Relaxed structures: Fm-3m NbN(100) on C2/c SrGeO3(10-1)

10 cells of NbN(100) on 1 of SrGeO3(10-1), with [01-3] along [010]; the film is strained by +3.8% and −3.4% in the plane and +0.3% along its normal. The learned potential PET-MAD placed the film on the substrate, for up to three pairs of terminations. DFT then relaxed up to 6 Å on each side of the interface, with the rest of the substrate held and the rest of the film rigid, and the same atoms of each slab alone.

The interface (24 Ge, 60 N, 60 Nb, 72 O and 24 Sr atoms), relaxed in r2SCAN+rVV10:
240
Lattice="7.2284 0 0 0 13.4565 0 0 0 46.08" pbc="T T F"
O 2.701 3.587 6.934
O 0.887 10.297 6.936
Sr 1.647 1.735 8.08
Sr 1.971 8.466 8.083
Ge 3.21 4.61 8.175
Ge 0.399 11.334 8.174
O 4.993 4.684 8.462
O 5.847 11.419 8.471
O 2.81 6.244 8.576
O 0.81 12.968 8.564
O 6.716 2.321 8.702
O 4.133 9.049 8.697
Ge 6.03 3.668 9.497
Ge 4.813 10.395 9.5
Sr 5.494 0.265 9.625
O 2.51 3.733 9.643
Sr 5.349 6.991 9.621
O 1.106 10.461 9.641
O 2.961 1.074 10.243
O 0.655 7.802 10.242
O 6.78 4.888 10.451
O 4.06 11.611 10.454
O 5.05 2.774 10.731
O 5.793 9.5 10.732
Ge 0.344 9.392 10.849
Ge 3.271 2.663 10.85
Sr 1.723 5.704 11.115
Sr 1.89 12.432 11.114
O 4.278 6.532 11.688
O 6.565 13.261 11.687
O 2.931 3.456 12.331
O 0.683 10.186 12.329
Sr 5.456 4.34 12.834
Sr 5.387 11.068 12.834
Ge 6.877 0.681 13.129
Ge 3.966 7.41 13.129
O 1.442 0.591 13.281
O 2.172 7.319 13.281
O 0.438 5.17 13.471
O 3.176 11.898 13.471
O 6.527 2.285 13.622
O 4.316 9.014 13.622
Sr 1.807 3.048 14.433
Ge 1.121 6.412 14.433
O 4.713 6.412 14.433
Sr 1.807 9.776 14.433
Ge 2.493 13.14 14.433
O 6.129 13.14 14.433
O 4.316 3.811 15.245
O 6.527 10.539 15.245
O 3.176 0.926 15.396
O 0.438 7.654 15.396
O 2.172 5.506 15.586
O 1.442 12.234 15.586
Ge 3.966 5.415 15.738
Ge 6.877 12.143 15.738
Sr 5.387 1.756 16.033
Sr 5.456 8.484 16.033
O 0.677 2.599 16.571
O 2.937 9.327 16.571
O 4.291 6.315 17.169
O 6.552 13.043 17.169
Sr 1.841 0.43 17.707
Sr 1.773 7.158 17.707
Ge 0.352 3.499 18.002
Ge 3.263 10.227 18.002
O 5.786 3.408 18.154
O 5.057 10.136 18.154
O 4.052 1.26 18.344
O 6.79 7.988 18.344
O 0.702 5.103 18.495
O 2.913 11.831 18.495
O 1.099 2.502 19.306
Ge 4.736 2.502 19.306
Sr 5.421 5.866 19.306
O 2.515 9.23 19.306
Ge 6.107 9.23 19.306
Sr 5.421 12.594 19.306
O 2.913 6.628 20.118
O 0.702 13.357 20.118
O 4.052 3.744 20.269
O 6.79 10.472 20.269
O 5.786 1.595 20.459
O 5.057 8.323 20.459
Ge 0.352 1.504 20.611
Ge 3.263 8.233 20.611
Sr 1.841 4.574 20.906
Sr 1.773 11.302 20.906
O 6.955 5.868 21.168
O 4.195 12.075 21.329
O 0.7 2.418 22.025
O 2.962 9.012 22.125
Sr 5.177 3.091 22.546
Sr 5.549 10.011 22.462
Ge 7.109 6.369 22.787
Ge 3.795 12.859 22.813
O 2.03 12.824 23.002
O 4.162 1.035 23.207
O 1.586 6.09 23.286
O 0.447 10.663 23.344
O 6.659 7.907 23.443
O 6.212 5.109 23.656
O 3.181 3.945 23.957
O 4.421 11.672 23.977
Sr 1.628 1.756 24.266
Ge 1.043 11.988 24.294
Sr 1.777 8.791 24.372
O 6.369 2.607 24.71
Ge 2.304 5.216 24.714
O 0.063 13.293 24.769
Ge 6.518 4.231 25.204
Sr 5.082 7.393 25.302
Sr 5.207 0.648 25.409
O 2.016 11.119 25.529
O 1.02 4.355 25.687
O 2.766 6.603 25.674
O 3.994 9.457 25.763
Ge 3.961 11.274 25.752
O 2.8 0.251 25.94
O 5.418 5.198 26.078
N 1.832 8.782 27.724
Nb 2.574 0.131 27.797
N 1.951 2.179 27.832
N 6.197 3.243 27.797
N 6.176 10.044 27.843
N 4.897 7.361 27.872
N 0.409 12.832 27.893
N 4.792 0.643 28.028
N 3.269 4.699 27.973
N 0.431 6.104 27.973
Nb 2.727 6.742 28.002
Nb 3.897 9.282 28.004
Nb 1.01 4.089 28.112
Nb 5.504 5.287 28.131
Nb 7.099 8.15 28.129
Nb 1.159 10.87 28.066
N 3.227 11.442 28.061
Nb 5.337 11.981 28.102
Nb 7.181 1.389 28.18
Nb 4.056 2.72 28.197
Nb 4.569 7.421 30.049
Nb 1.86 8.706 30.03
Nb 1.897 1.96 30.105
Nb 6.221 3.425 30.086
Nb 3.37 4.828 30.148
Nb 6.252 10.183 30.078
Nb 0.261 12.645 30.088
Nb 4.525 0.671 30.196
N 6.89 1.333 30.223
N 1.211 4.026 30.244
Nb 0.292 6.009 30.167
N 2.453 6.714 30.235
N 6.857 8.079 30.203
N 4.03 9.477 30.214
N 1.238 10.735 30.221
Nb 3.355 11.529 30.21
N 2.431 13.388 30.169
N 4.044 2.769 30.281
N 5.452 5.462 30.336
N 5.424 12.181 30.316
N 1.955 2.086 32.333
N 6.297 3.379 32.334
N 4.854 7.418 32.32
N 1.934 8.791 32.289
N 6.28 10.103 32.332
N 0.526 12.814 32.319
Nb 2.657 0.079 32.39
N 4.84 0.684 32.374
N 3.4 4.767 32.39
N 0.544 6.093 32.367
N 3.396 11.485 32.422
Nb 7.054 1.381 32.52
Nb 4.165 2.748 32.53
Nb 1.249 4.076 32.494
Nb 5.632 5.417 32.502
Nb 2.712 6.816 32.515
Nb 7.032 8.097 32.501
Nb 4.136 9.432 32.485
Nb 1.237 10.79 32.495
Nb 5.657 12.14 32.537
Nb 4.462 0.635 34.586
N 6.632 1.306 34.587
Nb 1.571 1.981 34.586
N 3.74 2.652 34.587
Nb 5.908 3.326 34.586
N 0.849 3.998 34.587
Nb 3.017 4.672 34.586
N 5.186 5.343 34.587
Nb 0.125 6.018 34.586
N 2.295 6.689 34.587
Nb 4.462 7.363 34.586
N 6.632 8.034 34.587
Nb 1.571 8.709 34.586
N 3.74 9.38 34.587
Nb 5.908 10.055 34.586
N 0.849 10.726 34.587
Nb 3.017 11.4 34.586
N 5.186 12.072 34.587
Nb 0.125 12.746 34.586
N 2.295 13.417 34.587
N 4.481 0.641 36.749
N 1.59 1.987 36.749
N 5.927 3.333 36.749
N 3.035 4.678 36.749
N 0.144 6.024 36.749
N 4.481 7.369 36.749
N 1.59 8.715 36.749
N 5.927 10.061 36.749
N 3.035 11.406 36.749
N 0.144 12.752 36.749
Nb 6.647 1.316 36.942
Nb 3.756 2.662 36.942
Nb 0.865 4.007 36.942
Nb 5.202 5.353 36.942
Nb 2.31 6.698 36.942
Nb 6.647 8.044 36.942
Nb 3.756 9.39 36.942
Nb 0.865 10.735 36.942
Nb 5.202 12.081 36.942
Nb 2.31 13.427 36.942
Nb 4.457 0.641 38.86
Nb 1.566 1.986 38.86
Nb 5.903 3.332 38.86
Nb 3.012 4.678 38.86
Nb 0.12 6.023 38.86
Nb 4.457 7.369 38.86
Nb 1.566 8.715 38.86
Nb 5.903 10.06 38.86
Nb 3.012 11.406 38.86
Nb 0.12 12.752 38.86
N 6.629 1.312 39.138
N 3.737 2.658 39.138
N 0.846 4.004 39.138
N 5.183 5.349 39.138
N 2.292 6.695 39.138
N 6.629 8.041 39.138
N 3.737 9.386 39.138
N 0.846 10.732 39.138
N 5.183 12.078 39.138
N 2.292 13.423 39.138

The strained slab of Fm-3m NbN(100) alone (60 N and 60 Nb atoms), relaxed in r2SCAN+rVV10:
120
Lattice="7.2284 0 0 0 13.4565 0 0 0 25.6" pbc="T T F"
N 5.014 0.808 7.064
N 5.01 7.538 7.069
N 2.081 2.118 7.156
N 6.462 3.498 7.245
N 3.638 4.827 7.165
N 0.736 6.168 7.154
N 2.075 8.848 7.151
N 6.458 10.227 7.244
N 3.638 11.555 7.162
N 0.74 12.897 7.15
Nb 2.926 0.125 7.457
Nb 7.13 1.433 7.466
Nb 4.246 2.787 7.468
Nb 1.516 4.178 7.478
Nb 5.83 5.551 7.466
Nb 2.921 6.855 7.458
Nb 7.127 8.164 7.467
Nb 4.234 9.517 7.466
Nb 1.513 10.909 7.477
Nb 5.834 12.281 7.465
Nb 5.052 0.759 9.418
Nb 2.132 2.236 9.438
Nb 6.327 3.435 9.447
Nb 3.366 4.731 9.427
Nb 0.462 6.163 9.417
Nb 5.058 7.486 9.42
Nb 2.139 8.964 9.436
Nb 6.334 10.162 9.446
Nb 3.369 11.46 9.425
Nb 0.466 12.892 9.416
N 2.792 0.124 9.517
N 2.794 6.852 9.517
N 7.218 1.498 9.575
N 4.26 2.757 9.591
N 1.201 4.174 9.583
N 5.556 5.416 9.566
N 7.224 8.226 9.576
N 4.267 9.485 9.588
N 1.206 10.901 9.582
N 5.559 12.145 9.564
N 5.041 0.804 11.647
N 5.04 7.534 11.647
N 2.163 2.139 11.665
N 6.5 3.487 11.678
N 3.59 4.83 11.654
N 0.691 6.168 11.658
N 2.164 8.866 11.664
N 6.499 10.217 11.679
N 3.591 11.561 11.652
N 0.693 12.894 11.657
Nb 2.898 0.128 11.817
Nb 0.031 1.466 11.84
Nb 4.362 2.832 11.841
Nb 1.456 4.165 11.828
Nb 5.759 5.516 11.823
Nb 2.893 6.86 11.816
Nb 0.031 8.195 11.841
Nb 4.365 9.559 11.842
Nb 1.456 10.895 11.829
Nb 5.759 12.246 11.823
N 2.476 0.056 13.908
Nb 4.644 0.73 13.907
N 6.813 1.401 13.908
Nb 1.752 2.076 13.907
N 3.922 2.747 13.908
Nb 6.089 3.421 13.907
N 1.03 4.093 13.908
Nb 3.198 4.767 13.907
N 5.367 5.438 13.908
Nb 0.307 6.113 13.907
N 2.476 6.784 13.908
Nb 4.644 7.458 13.907
N 6.813 8.13 13.908
Nb 1.752 8.804 13.907
N 3.922 9.475 13.908
Nb 6.089 10.15 13.907
N 1.03 10.821 13.908
Nb 3.198 11.495 13.907
N 5.367 12.167 13.908
Nb 0.307 12.841 13.907
N 4.663 0.736 16.07
N 1.771 2.082 16.07
N 6.108 3.428 16.07
N 3.217 4.773 16.07
N 0.326 6.119 16.07
N 4.663 7.465 16.07
N 1.771 8.81 16.07
N 6.108 10.156 16.07
N 3.217 11.502 16.07
N 0.326 12.847 16.07
Nb 2.492 0.065 16.263
Nb 6.829 1.411 16.263
Nb 3.937 2.757 16.263
Nb 1.046 4.102 16.263
Nb 5.383 5.448 16.263
Nb 2.492 6.794 16.263
Nb 6.829 8.139 16.263
Nb 3.937 9.485 16.263
Nb 1.046 10.831 16.263
Nb 5.383 12.176 16.263
Nb 4.639 0.736 18.181
Nb 1.748 2.082 18.181
Nb 6.085 3.427 18.181
Nb 3.193 4.773 18.181
Nb 0.302 6.119 18.181
Nb 4.639 7.464 18.181
Nb 1.748 8.81 18.181
Nb 6.085 10.155 18.181
Nb 3.193 11.501 18.181
Nb 0.302 12.847 18.181
N 2.473 0.062 18.459
N 6.81 1.407 18.459
N 3.919 2.753 18.459
N 1.028 4.099 18.459
N 5.365 5.444 18.459
N 2.473 6.79 18.459
N 6.81 8.136 18.459
N 3.919 9.481 18.459
N 1.028 10.827 18.459
N 5.365 12.173 18.459
